Relaxed surfaces of PbZnF6 (R-3)

Miller indices refer to the conventional cell with roughly a = 5.2 Å, c = 14.2 Å. A slab's termination, or an adsorbate's site, needn't be the most stable one. Unless it was free, the lattice is the bulk crystal's, which may come from another functional.

A (01-12) slab (12 F, 2 Pb and 2 Zn atoms), relaxed in HSE06+D4 with the first 9 atoms held:
16
Lattice="5.1696 0 0 0 5.6304 0 0 0 22.0858" pbc="T T F"
F 0.642 0.77 5.806
F 4.017 2.672 7.296
F 3.394 5.36 7.344
Pb 5.114 0.906 7.653
Zn 2.601 3.747 8.148
F 1.563 2.089 8.318
F 0.919 4.772 8.305
F 4.429 1.091 9.62
F 3.326 3.934 9.965
F 1.671 0.234 11.285
F 1.044 2.933 11.272
Zn 5.161 1.276 11.438
Pb 2.649 4.116 11.921
F 4.349 5.291 12.234
F 3.744 2.368 12.282
F 1.958 4.25 13.755

A (01-12) slab with CO added as an adsorbate (1 C, 12 F, 1 O, 2 Pb and 2 Zn atoms), relaxed in HSE06+D4 with the first 9 atoms held:
18
Lattice="5.1696 0 0 0 5.6304 0 0 0 22.0858" pbc="T T F"
F 0.642 0.77 5.806
F 4.017 2.672 7.296
F 3.394 5.36 7.344
Pb 5.114 0.906 7.653
Zn 2.601 3.747 8.148
F 1.563 2.089 8.318
F 0.919 4.772 8.305
F 4.429 1.091 9.62
F 3.326 3.934 9.965
F 1.561 0.255 11.154
F 0.872 3.032 11.15
Zn 5.068 1.327 11.522
Pb 2.489 4.154 11.832
F 3.499 2.383 12.274
F 4.171 5.302 12.258
F 1.739 4.303 13.669
C 0.559 1.456 13.787
O 0.701 1.475 14.893
